Relaxed surfaces of Ni3Be2Zn2 (I4/mmm)

Miller indices refer to the conventional cell with roughly a = 2.6 Å, c = 21.4 Å. A slab's termination, or an adsorbate's site, needn't be the most stable one. Unless it was free, the lattice is the bulk crystal's, which may come from another functional.

A (001) slab (2 Be, 3 Ni and 2 Zn atoms), relaxed in r2SCAN:
7
Lattice="2.5808 0 0 0 2.5808 0 0 0 22.6726" pbc="T T F"
Zn 0 0 7.009
Ni 1.29 1.29 8.709
Be 0 0 10.025
Ni 1.29 1.29 11.336
Be 0 0 12.648
Ni 1.29 1.29 13.964
Zn 0 0 15.663
